Relaxed crystal structures

Co3CuN (Pm-3m), relaxed in revTPSS:
{"group": "Pm-3m", "cell": {"a": 3.698}, "sites": [["Co", "3c", 0, 0.5, 0.5], ["Cu", "1a", 0, 0, 0], ["N", "1b", 0.5, 0.5, 0.5]]}
